Relaxed structures from a DFT study of an adlayer of atomic O on Ni(111)

They can include metastable forms and reference structures, such as a clean host or a free molecule. Learned potentials proposed many of the starting structures, and made any amorphous part.

A slab (Ni64O12, net moment 29.9 μB), relaxed in rev-vdW-DF2 with the first 32 atoms held:
76
Lattice="9.8909 0 0 -4.9455 8.5658 0 0 0 20" pbc="T T F"
Ni 0 0 6
Ni 2.473 0 6
Ni 4.946 0 6
Ni 7.418 0 6
Ni -1.236 2.141 6
Ni 1.236 2.141 6
Ni 3.709 2.141 6
Ni 6.182 2.141 6
Ni -2.473 4.283 6
Ni 0 4.283 6
Ni 2.473 4.283 6
Ni 4.946 4.283 6
Ni -3.709 6.424 6
Ni -1.236 6.424 6
Ni 1.236 6.424 6
Ni 3.709 6.424 6
Ni 0 1.428 8.019
Ni 2.473 1.428 8.019
Ni 4.946 1.428 8.019
Ni 7.418 1.428 8.019
Ni -1.236 3.569 8.019
Ni 1.236 3.569 8.019
Ni 3.709 3.569 8.019
Ni 6.182 3.569 8.019
Ni -2.473 5.71 8.019
Ni 0 5.71 8.019
Ni 2.473 5.71 8.019
Ni 4.946 5.71 8.019
Ni -3.709 7.852 8.019
Ni -1.236 7.852 8.019
Ni 1.236 7.852 8.019
Ni 3.709 7.852 8.019
Ni 1.234 0.707 10.019
Ni 3.707 0.715 10.022
Ni 6.173 0.724 10.039
Ni 8.656 0.715 10.015
Ni -0.002 2.856 10.021
Ni 2.477 2.861 10.019
Ni 4.955 2.85 10.042
Ni 1.236 4.995 10.015
Ni 3.718 5.003 10.044
Ni 6.196 4.989 10.043
Ni -2.464 7.133 10.042
Ni -0.014 7.141 10.039
Ni 2.479 7.134 10.011
Ni 4.944 7.127 10.044
Ni 7.406 2.864 10.055
Ni -1.25 5.003 10.055
Ni -1.196 2.102 12.043
Ni 0.054 4.268 12.043
Ni 1.264 6.434 12.018
Ni 2.478 8.536 12.018
Ni 2.457 0.004 12.095
Ni 1.223 2.149 12.079
Ni 3.698 2.153 12.094
Ni 2.466 4.297 12.131
Ni 4.945 4.292 12.083
Ni 6.174 6.42 12.083
Ni 0.005 8.563 12.125
Ni 4.93 8.565 12.131
Ni 6.215 2.116 12.266
Ni -2.428 4.257 12.305
Ni -1.198 6.408 12.266
Ni 3.674 6.445 12.315
O 1.199 0.755 13.197
O 7.607 1.277 13.208
O 4.872 1.415 13.228
O 2.418 2.866 13.197
O -0.989 3.426 13.222
O 0.225 5.622 13.208
O -1.262 7.922 13.228
O 6.086 3.609 13.276
O 3.721 4.917 13.263
O -2.555 5.773 13.276
O 5.02 7.168 13.263
O 2.272 7.254 13.252

A slab (Ni64O12, net moment 30.6 μB), relaxed in rev-vdW-DF2 with the first 32 atoms held:
76
Lattice="9.8909 0 0 -4.9455 8.5658 0 0 0 20" pbc="T T F"
Ni 0 0 6
Ni 2.473 0 6
Ni 4.946 0 6
Ni 7.418 0 6
Ni -1.236 2.141 6
Ni 1.236 2.141 6
Ni 3.709 2.141 6
Ni 6.182 2.141 6
Ni -2.473 4.283 6
Ni 0 4.283 6
Ni 2.473 4.283 6
Ni 4.946 4.283 6
Ni -3.709 6.424 6
Ni -1.236 6.424 6
Ni 1.236 6.424 6
Ni 3.709 6.424 6
Ni 0 1.428 8.019
Ni 2.473 1.428 8.019
Ni 4.946 1.428 8.019
Ni 7.418 1.428 8.019
Ni -1.236 3.569 8.019
Ni 1.236 3.569 8.019
Ni 3.709 3.569 8.019
Ni 6.182 3.569 8.019
Ni -2.473 5.71 8.019
Ni 0 5.71 8.019
Ni 2.473 5.71 8.019
Ni 4.946 5.71 8.019
Ni -3.709 7.852 8.019
Ni -1.236 7.852 8.019
Ni 1.236 7.852 8.019
Ni 3.709 7.852 8.019
Ni 1.228 0.705 10.022
Ni 3.716 0.703 9.985
Ni 6.202 0.712 10.036
Ni -0.005 2.863 10.04
Ni 2.463 2.861 9.988
Ni 4.966 2.871 10.002
Ni 7.43 2.869 10.043
Ni 1.233 4.986 10.044
Ni 3.717 4.986 10.049
Ni -2.465 7.123 10.036
Ni -0.007 7.127 10.028
Ni 2.469 7.141 10.029
Ni 4.953 7.136 10.042
Ni 8.651 0.703 10.062
Ni -1.235 4.998 10.101
Ni 6.187 4.985 10.061
Ni 3.717 2.124 11.909
Ni 2.477 0.037 12.018
Ni 4.965 0.055 12.028
Ni 3.676 6.459 12.036
Ni 1.26 2.112 12.064
Ni 6.18 2.126 12.058
Ni 8.655 2.09 12.094
Ni 2.487 4.274 12.138
Ni 1.265 6.419 12.05
Ni -3.724 6.461 12.09
Ni 0.007 4.283 12.238
Ni -4.923 8.552 12.209
Ni -2.474 4.291 12.268
Ni 4.922 4.3 12.281
Ni -1.222 6.494 12.252
Ni 2.451 8.539 12.422
O 1.34 0.704 13.221
O 3.663 3.371 13.181
O 1.284 3.483 13.212
O 4.882 5.916 13.221
O -1.225 8.068 13.19
O 6.014 0.803 13.278
O 8.734 0.759 13.329
O -1.223 3.431 13.264
O 6.175 3.446 13.26
O -2.54 5.834 13.28
O 0.113 5.806 13.26
O 2.466 6.913 13.288

A slab (Ni64O13, net moment 30.3 μB), relaxed in rev-vdW-DF2 with the first 32 atoms held:
77
Lattice="9.8909 0 0 -4.9455 8.5658 0 0 0 20" pbc="T T F"
Ni 0 0 6
Ni 2.473 0 6
Ni 4.946 0 6
Ni 7.418 0 6
Ni -1.236 2.141 6
Ni 1.236 2.141 6
Ni 3.709 2.141 6
Ni 6.182 2.141 6
Ni -2.473 4.283 6
Ni 0 4.283 6
Ni 2.473 4.283 6
Ni 4.946 4.283 6
Ni -3.709 6.424 6
Ni -1.236 6.424 6
Ni 1.236 6.424 6
Ni 3.709 6.424 6
Ni 0 1.428 8.019
Ni 2.473 1.428 8.019
Ni 4.946 1.428 8.019
Ni 7.418 1.428 8.019
Ni -1.236 3.569 8.019
Ni 1.236 3.569 8.019
Ni 3.709 3.569 8.019
Ni 6.182 3.569 8.019
Ni -2.473 5.71 8.019
Ni 0 5.71 8.019
Ni 2.473 5.71 8.019
Ni 4.946 5.71 8.019
Ni -3.709 7.852 8.019
Ni -1.236 7.852 8.019
Ni 1.236 7.852 8.019
Ni 3.709 7.852 8.019
Ni 1.234 0.716 10.029
Ni 3.708 0.712 10.009
Ni 6.182 0.717 10.028
Ni 8.654 0.726 10.027
Ni 2.468 2.852 10.028
Ni 4.95 2.852 10.028
Ni 1.225 4.989 10.028
Ni 3.709 5.007 10.031
Ni 6.194 4.988 10.027
Ni -2.469 7.133 10.029
Ni -0.003 7.133 10.028
Ni 2.483 7.131 10.031
Ni 4.935 7.13 10.03
Ni -0.002 2.855 10.066
Ni 7.422 2.855 10.065
Ni -1.235 4.991 10.065
Ni 2.521 4.312 12.045
Ni 4.896 4.313 12.045
Ni 1.289 6.448 12.046
Ni 6.13 6.448 12.045
Ni 2.475 8.505 12.045
Ni 4.941 8.504 12.045
Ni 3.709 2.173 12.089
Ni -2.502 8.546 12.09
Ni 0.031 8.545 12.088
Ni 1.232 2.14 12.156
Ni 6.187 2.142 12.155
Ni 8.656 2.119 12.207
Ni 0.017 4.289 12.208
Ni 7.402 4.29 12.207
Ni -1.235 6.416 12.155
Ni 3.709 6.421 12.621
O 0.005 1.283 13.209
O 7.413 1.283 13.208
O 2.497 1.412 13.17
O 4.923 1.411 13.169
O 1.362 3.632 13.209
O 6.057 3.634 13.209
O -2.591 5.784 13.209
O 0.121 5.782 13.209
O -1.234 7.876 13.169
O -1.236 3.566 13.307
O 3.709 4.755 13.334
O 2.266 7.255 13.334
O 5.151 7.253 13.333

A slab (Ni64O13, net moment 30.8 μB), relaxed in rev-vdW-DF2 with the first 32 atoms held:
77
Lattice="9.8909 0 0 -4.9455 8.5658 0 0 0 20" pbc="T T F"
Ni 0 0 6
Ni 2.473 0 6
Ni 4.946 0 6
Ni 7.418 0 6
Ni -1.236 2.141 6
Ni 1.236 2.141 6
Ni 3.709 2.141 6
Ni 6.182 2.141 6
Ni -2.473 4.283 6
Ni 0 4.283 6
Ni 2.473 4.283 6
Ni 4.946 4.283 6
Ni -3.709 6.424 6
Ni -1.236 6.424 6
Ni 1.236 6.424 6
Ni 3.709 6.424 6
Ni 0 1.428 8.019
Ni 2.473 1.428 8.019
Ni 4.946 1.428 8.019
Ni 7.418 1.428 8.019
Ni -1.236 3.569 8.019
Ni 1.236 3.569 8.019
Ni 3.709 3.569 8.019
Ni 6.182 3.569 8.019
Ni -2.473 5.71 8.019
Ni 0 5.71 8.019
Ni 2.473 5.71 8.019
Ni 4.946 5.71 8.019
Ni -3.709 7.852 8.019
Ni -1.236 7.852 8.019
Ni 1.236 7.852 8.019
Ni 3.709 7.852 8.019
Ni 1.234 0.72 10.032
Ni 3.708 0.728 10.028
Ni 6.183 0.72 10.031
Ni 8.653 0.725 10.03
Ni 2.474 2.839 10.046
Ni 4.944 2.839 10.046
Ni 1.222 4.982 10.019
Ni 3.709 4.995 10.031
Ni 6.197 4.981 10.019
Ni -2.464 7.143 10.022
Ni -0.009 7.143 10.022
Ni 2.473 7.133 10.009
Ni 4.946 7.133 10.008
Ni -0.002 2.849 10.078
Ni 7.421 2.849 10.078
Ni -1.236 4.991 10.056
Ni 2.472 4.328 12.037
Ni 4.946 4.328 12.039
Ni 1.266 6.442 12.019
Ni 6.151 6.442 12.018
Ni 2.448 -0.001 12.077
Ni -1.236 6.423 12.134
Ni 2.459 8.508 12.057
Ni 4.959 8.508 12.057
Ni 0.026 8.563 12.076
Ni 1.224 2.126 12.197
Ni 6.195 2.125 12.197
Ni 8.655 2.1 12.233
Ni -2.471 4.296 12.194
Ni -0.002 4.295 12.194
Ni 3.708 6.414 12.151
Ni 3.709 2.2 12.286
O -0.005 1.25 13.244
O 7.424 1.25 13.243
O 2.438 1.348 13.248
O 4.981 1.346 13.246
O 1.309 3.649 13.214
O 6.111 3.649 13.216
O 3.709 3.872 13.226
O -2.585 5.805 13.201
O 0.112 5.804 13.201
O 2.421 7.098 13.22
O 4.995 7.097 13.219
O -1.235 7.874 13.153
O -1.236 3.572 13.306

A slab (Ni64O13, net moment 30.5 μB), relaxed in rev-vdW-DF2 with the first 32 atoms held:
77
Lattice="9.8909 0 0 -4.9455 8.5658 0 0 0 20" pbc="T T F"
Ni 0 0 6
Ni 2.473 0 6
Ni 4.946 0 6
Ni 7.418 0 6
Ni -1.236 2.141 6
Ni 1.236 2.141 6
Ni 3.709 2.141 6
Ni 6.182 2.141 6
Ni -2.473 4.283 6
Ni 0 4.283 6
Ni 2.473 4.283 6
Ni 4.946 4.283 6
Ni -3.709 6.424 6
Ni -1.236 6.424 6
Ni 1.236 6.424 6
Ni 3.709 6.424 6
Ni 0 1.428 8.019
Ni 2.473 1.428 8.019
Ni 4.946 1.428 8.019
Ni 7.418 1.428 8.019
Ni -1.236 3.569 8.019
Ni 1.236 3.569 8.019
Ni 3.709 3.569 8.019
Ni 6.182 3.569 8.019
Ni -2.473 5.71 8.019
Ni 0 5.71 8.019
Ni 2.473 5.71 8.019
Ni 4.946 5.71 8.019
Ni -3.709 7.852 8.019
Ni -1.236 7.852 8.019
Ni 1.236 7.852 8.019
Ni 3.709 7.852 8.019
Ni 1.246 0.71 10.024
Ni 6.177 0.71 10.037
Ni 8.657 0.711 10.006
Ni 7.415 2.849 10.011
Ni 0.005 2.86 10.023
Ni 2.487 2.86 10.043
Ni 4.942 2.856 10.041
Ni -1.233 4.997 10.035
Ni 3.711 4.988 10.041
Ni 6.182 4.993 10.041
Ni -2.468 7.135 10.034
Ni 0.014 7.143 10.045
Ni 2.47 7.13 10.037
Ni 4.941 7.134 10.012
Ni 3.718 0.715 10.067
Ni 1.245 4.998 10.066
Ni 7.468 0.023 12.069
Ni 9.851 0.018 12.055
Ni 1.202 2.116 12.056
Ni 6.227 2.127 12.088
Ni 8.654 2.09 12.055
Ni -2.456 4.318 12.073
Ni -0.021 4.267 12.134
Ni -3.666 6.413 12.074
Ni -1.282 6.393 12.086
Ni 3.724 6.464 12.087
Ni -2.492 8.548 12.135
Ni 3.719 2.131 12.195
Ni 2.473 4.289 12.196
Ni 4.961 4.287 12.166
Ni 1.243 6.441 12.196
Ni 0.023 8.555 12.197
O 8.675 0.72 13.241
O 2.366 1.408 13.209
O 5.054 1.44 13.247
O -1.286 3.483 13.161
O 1.169 3.477 13.21
O 6.28 3.566 13.187
O -0.1 5.702 13.223
O 2.542 5.791 13.247
O 4.997 5.789 13.188
O -3.803 7.844 13.162
O -1.29 7.761 13.224
O 1.37 7.923 13.227
O 3.726 3.574 13.254

A slab (Ni64O13, net moment 30.4 μB), relaxed in rev-vdW-DF2 with the first 32 atoms held:
77
Lattice="9.8909 0 0 -4.9455 8.5658 0 0 0 20" pbc="T T F"
Ni 0 0 6
Ni 2.473 0 6
Ni 4.946 0 6
Ni 7.418 0 6
Ni -1.236 2.141 6
Ni 1.236 2.141 6
Ni 3.709 2.141 6
Ni 6.182 2.141 6
Ni -2.473 4.283 6
Ni 0 4.283 6
Ni 2.473 4.283 6
Ni 4.946 4.283 6
Ni -3.709 6.424 6
Ni -1.236 6.424 6
Ni 1.236 6.424 6
Ni 3.709 6.424 6
Ni 0 1.428 8.019
Ni 2.473 1.428 8.019
Ni 4.946 1.428 8.019
Ni 7.418 1.428 8.019
Ni -1.236 3.569 8.019
Ni 1.236 3.569 8.019
Ni 3.709 3.569 8.019
Ni 6.182 3.569 8.019
Ni -2.473 5.71 8.019
Ni 0 5.71 8.019
Ni 2.473 5.71 8.019
Ni 4.946 5.71 8.019
Ni -3.709 7.852 8.019
Ni -1.236 7.852 8.019
Ni 1.236 7.852 8.019
Ni 3.709 7.852 8.019
Ni 1.249 0.706 10.026
Ni 3.709 0.698 10.047
Ni 6.17 0.706 10.027
Ni 8.655 0.712 10.004
Ni 0 2.867 10.026
Ni 2.481 2.858 10.014
Ni 4.937 2.858 10.014
Ni 7.417 2.868 10.026
Ni 1.224 5.001 10.047
Ni 3.709 4.985 10.014
Ni 6.193 5.002 10.047
Ni 2.461 7.129 10.027
Ni 4.957 7.128 10.026
Ni -1.236 5 10.069
Ni -2.468 7.134 10.069
Ni -0.004 7.134 10.069
Ni 1.217 2.128 12.04
Ni 6.203 2.127 12.038
Ni 3.71 6.445 12.038
Ni 7.461 0.022 12.051
Ni 9.849 0.022 12.051
Ni 8.654 2.089 12.051
Ni 3.711 2.198 12.074
Ni 2.523 4.251 12.073
Ni 4.894 4.251 12.075
Ni 2.448 -0.001 12.194
Ni -0.011 4.257 12.195
Ni 7.43 4.258 12.195
Ni -1.236 6.422 12.217
Ni 1.251 6.442 12.194
Ni 6.168 6.443 12.195
Ni 0.026 8.564 12.195
O 8.655 0.711 13.221
O 2.454 1.511 13.172
O 4.968 1.51 13.174
O -1.236 3.385 13.24
O 1.3 3.506 13.174
O 6.119 3.505 13.173
O 2.558 5.684 13.172
O 4.862 5.684 13.174
O -3.865 7.941 13.24
O 1.395 7.939 13.24
O -2.495 5.695 13.287
O 0.024 5.695 13.286
O -1.235 7.876 13.286

A slab (Ni64O14, net moment 30.6 μB), relaxed in rev-vdW-DF2 with the first 32 atoms held:
78
Lattice="9.8909 0 0 -4.9455 8.5658 0 0 0 20" pbc="T T F"
Ni 0 0 6
Ni 2.473 0 6
Ni 4.946 0 6
Ni 7.418 0 6
Ni -1.236 2.141 6
Ni 1.236 2.141 6
Ni 3.709 2.141 6
Ni 6.182 2.141 6
Ni -2.473 4.283 6
Ni 0 4.283 6
Ni 2.473 4.283 6
Ni 4.946 4.283 6
Ni -3.709 6.424 6
Ni -1.236 6.424 6
Ni 1.236 6.424 6
Ni 3.709 6.424 6
Ni 0 1.428 8.019
Ni 2.473 1.428 8.019
Ni 4.946 1.428 8.019
Ni 7.418 1.428 8.019
Ni -1.236 3.569 8.019
Ni 1.236 3.569 8.019
Ni 3.709 3.569 8.019
Ni 6.182 3.569 8.019
Ni -2.473 5.71 8.019
Ni 0 5.71 8.019
Ni 2.473 5.71 8.019
Ni 4.946 5.71 8.019
Ni -3.709 7.852 8.019
Ni -1.236 7.852 8.019
Ni 1.236 7.852 8.019
Ni 3.709 7.852 8.019
Ni 1.248 0.711 10.02
Ni 6.17 0.711 10.02
Ni 8.655 0.712 9.995
Ni 0.003 2.865 10.02
Ni 2.482 2.86 10.034
Ni 4.935 2.86 10.035
Ni 7.413 2.865 10.019
Ni 3.709 4.984 10.034
Ni 2.465 7.128 10.02
Ni 4.953 7.127 10.02
Ni 3.709 0.716 10.064
Ni -1.236 4.999 10.056
Ni 1.239 4.993 10.063
Ni 6.178 4.993 10.064
Ni -2.469 7.135 10.056
Ni -0.002 7.135 10.056
Ni 7.464 0.025 12.034
Ni 9.845 0.024 12.035
Ni 8.654 2.086 12.035
Ni 1.198 2.118 12.056
Ni 6.221 2.116 12.056
Ni 3.709 6.467 12.055
Ni 3.71 2.139 12.173
Ni -2.457 4.26 12.152
Ni -0.016 4.26 12.153
Ni 2.473 4.281 12.173
Ni 4.946 4.28 12.173
Ni -3.719 6.446 12.152
Ni -1.236 6.422 12.18
Ni 1.247 6.446 12.152
Ni -2.499 8.56 12.152
Ni 0.026 8.56 12.152
O 8.654 0.711 13.214
O 2.368 1.428 13.21
O 5.051 1.427 13.21
O -1.237 3.4 13.201
O 1.186 3.474 13.211
O 6.234 3.474 13.21
O 2.528 5.798 13.21
O 4.891 5.798 13.21
O -3.854 7.933 13.201
O 1.381 7.933 13.201
O 3.709 3.567 13.254
O -2.486 5.7 13.254
O 0.013 5.701 13.255
O -1.236 7.865 13.255

A slab (Ni64O14, net moment 30.9 μB), relaxed in rev-vdW-DF2 with the first 32 atoms held:
78
Lattice="9.8909 0 0 -4.9455 8.5658 0 0 0 20" pbc="T T F"
Ni 0 0 6
Ni 2.473 0 6
Ni 4.946 0 6
Ni 7.418 0 6
Ni -1.236 2.141 6
Ni 1.236 2.141 6
Ni 3.709 2.141 6
Ni 6.182 2.141 6
Ni -2.473 4.283 6
Ni 0 4.283 6
Ni 2.473 4.283 6
Ni 4.946 4.283 6
Ni -3.709 6.424 6
Ni -1.236 6.424 6
Ni 1.236 6.424 6
Ni 3.709 6.424 6
Ni 0 1.428 8.019
Ni 2.473 1.428 8.019
Ni 4.946 1.428 8.019
Ni 7.418 1.428 8.019
Ni -1.236 3.569 8.019
Ni 1.236 3.569 8.019
Ni 3.709 3.569 8.019
Ni 6.182 3.569 8.019
Ni -2.473 5.71 8.019
Ni 0 5.71 8.019
Ni 2.473 5.71 8.019
Ni 4.946 5.71 8.019
Ni -3.709 7.852 8.019
Ni -1.236 7.852 8.019
Ni 1.236 7.852 8.019
Ni 3.709 7.852 8.019
Ni 1.236 0.71 10.019
Ni 3.728 0.723 10.034
Ni 8.642 0.705 10.012
Ni -0.001 2.853 10.02
Ni 2.484 2.859 10.047
Ni 7.416 2.852 10.028
Ni -1.237 4.993 10.019
Ni 1.255 5.005 10.034
Ni 6.17 4.988 10.012
Ni -2.474 7.135 10.02
Ni 0.011 7.142 10.047
Ni 4.944 7.135 10.029
Ni 6.187 0.711 10.062
Ni 4.948 2.858 10.062
Ni 3.714 4.994 10.062
Ni 2.476 7.14 10.062
Ni -0.057 4.246 12.046
Ni -2.53 8.529 12.046
Ni 1.231 2.134 12.078
Ni 6.199 2.147 12.148
Ni -1.232 2.187 12.06
Ni -2.428 4.258 12.061
Ni -1.242 6.417 12.078
Ni 3.727 6.43 12.148
Ni -3.705 6.47 12.061
Ni -4.901 8.541 12.061
Ni 7.43 0.002 12.204
Ni 3.705 2.138 12.17
Ni 2.471 4.275 12.169
Ni 4.957 4.286 12.205
Ni 1.232 6.42 12.17
Ni -0.002 8.557 12.169
O -0.015 1.414 13.135
O -2.488 5.697 13.136
O 2.403 1.328 13.18
O 4.954 1.427 13.243
O 7.502 1.512 13.22
O 1.119 3.552 13.18
O 6.301 3.593 13.222
O -0.07 5.611 13.18
O 2.481 5.711 13.243
O 5.03 5.796 13.223
O -1.354 7.835 13.18
O 3.828 7.875 13.222
O 3.692 3.555 13.296
O 1.22 7.838 13.295

A slab (Ni64O14, net moment 31.1 μB), relaxed in rev-vdW-DF2 with the first 32 atoms held:
78
Lattice="9.8909 0 0 -4.9455 8.5658 0 0 0 20" pbc="T T F"
Ni 0 0 6
Ni 2.473 0 6
Ni 4.946 0 6
Ni 7.418 0 6
Ni -1.236 2.141 6
Ni 1.236 2.141 6
Ni 3.709 2.141 6
Ni 6.182 2.141 6
Ni -2.473 4.283 6
Ni 0 4.283 6
Ni 2.473 4.283 6
Ni 4.946 4.283 6
Ni -3.709 6.424 6
Ni -1.236 6.424 6
Ni 1.236 6.424 6
Ni 3.709 6.424 6
Ni 0 1.428 8.019
Ni 2.473 1.428 8.019
Ni 4.946 1.428 8.019
Ni 7.418 1.428 8.019
Ni -1.236 3.569 8.019
Ni 1.236 3.569 8.019
Ni 3.709 3.569 8.019
Ni 6.182 3.569 8.019
Ni -2.473 5.71 8.019
Ni 0 5.71 8.019
Ni 2.473 5.71 8.019
Ni 4.946 5.71 8.019
Ni -3.709 7.852 8.019
Ni -1.236 7.852 8.019
Ni 1.236 7.852 8.019
Ni 3.709 7.852 8.019
Ni 1.231 0.718 10.019
Ni 3.725 0.722 10.037
Ni 8.633 0.714 10.034
Ni -0.007 2.848 10.042
Ni 7.41 2.833 10.034
Ni -1.232 4.986 10.019
Ni 6.184 4.972 9.995
Ni -2.46 7.143 9.99
Ni 0.017 7.144 10.037
Ni 4.928 7.148 9.996
Ni 6.173 0.706 10.083
Ni 2.483 2.859 10.053
Ni 4.949 2.854 10.066
Ni 1.247 5 10.053
Ni 3.72 5 10.061
Ni 2.476 7.138 10.066
Ni -3.651 6.454 11.895
Ni -1.307 6.379 12.031
Ni -2.543 8.521 12.032
Ni 1.241 2.129 12.097
Ni 8.64 2.129 12.141
Ni -2.48 4.333 12.062
Ni -0.005 4.287 12.097
Ni -4.902 8.528 12.064
Ni 3.717 2.133 12.166
Ni 6.169 2.135 12.189
Ni 2.498 4.293 12.152
Ni 4.983 4.334 12.19
Ni 1.237 6.428 12.166
Ni 3.776 6.424 12.192
Ni -0.074 8.518 12.24
Ni 2.466 8.55 12.19
O 0.046 1.348 13.183
O 2.427 1.316 13.176
O -1.279 3.642 13.182
O 1.226 3.559 13.198
O 6.254 3.655 13.229
O -0.116 5.72 13.176
O 5.235 5.872 13.193
O -1.518 7.685 13.207
O 3.824 7.864 13.231
O 4.907 1.409 13.288
O 7.43 1.43 13.258
O 3.73 3.592 13.259
O 2.507 5.71 13.26
O 1.205 7.821 13.289

A slab (Ni64O16, net moment 33.9 μB), relaxed in rev-vdW-DF2 with the first 32 atoms held:
80
Lattice="9.8909 0 0 -4.9455 8.5658 0 0 0 20" pbc="T T F"
Ni 0 0 6
Ni 2.473 0 6
Ni 4.946 0 6
Ni 7.418 0 6
Ni -1.236 2.141 6
Ni 1.236 2.141 6
Ni 3.709 2.141 6
Ni 6.182 2.141 6
Ni -2.473 4.283 6
Ni 0 4.283 6
Ni 2.473 4.283 6
Ni 4.946 4.283 6
Ni -3.709 6.424 6
Ni -1.236 6.424 6
Ni 1.236 6.424 6
Ni 3.709 6.424 6
Ni 0 1.428 8.019
Ni 2.473 1.428 8.019
Ni 4.946 1.428 8.019
Ni 7.418 1.428 8.019
Ni -1.236 3.569 8.019
Ni 1.236 3.569 8.019
Ni 3.709 3.569 8.019
Ni 6.182 3.569 8.019
Ni -2.473 5.71 8.019
Ni 0 5.71 8.019
Ni 2.473 5.71 8.019
Ni 4.946 5.71 8.019
Ni -3.709 7.852 8.019
Ni -1.236 7.852 8.019
Ni 1.236 7.852 8.019
Ni 3.709 7.852 8.019
Ni 1.236 0.713 10.038
Ni 3.709 0.713 10.038
Ni 6.182 0.714 10.038
Ni 8.654 0.713 10.037
Ni 0 2.855 10.038
Ni 2.473 2.854 10.038
Ni 4.946 2.855 10.038
Ni 7.418 2.855 10.038
Ni -1.236 4.996 10.038
Ni 1.236 4.996 10.038
Ni 3.709 4.996 10.038
Ni 6.182 4.996 10.037
Ni -2.473 7.138 10.038
Ni 0 7.138 10.038
Ni 2.473 7.138 10.038
Ni 4.945 7.137 10.038
Ni 1.236 2.139 12.114
Ni 3.709 2.14 12.115
Ni 6.181 2.14 12.115
Ni 8.654 2.14 12.115
Ni 0 4.281 12.114
Ni 2.473 4.281 12.114
Ni 4.945 4.28 12.114
Ni 7.418 4.281 12.115
Ni -1.237 6.422 12.115
Ni 1.236 6.422 12.115
Ni 3.709 6.422 12.114
Ni 6.182 6.422 12.114
Ni -2.472 8.564 12.113
Ni 0 8.564 12.115
Ni 2.472 8.564 12.114
Ni 4.945 8.564 12.113
O 0 1.425 13.223
O 2.472 1.425 13.223
O 4.945 1.425 13.225
O 7.418 1.425 13.224
O -1.237 3.568 13.224
O 1.236 3.567 13.224
O 3.708 3.568 13.224
O 6.182 3.568 13.225
O -2.473 5.708 13.224
O 0 5.708 13.224
O 2.472 5.708 13.224
O 4.945 5.708 13.223
O -3.71 7.851 13.222
O -1.237 7.851 13.223
O 1.236 7.85 13.224
O 3.709 7.85 13.222
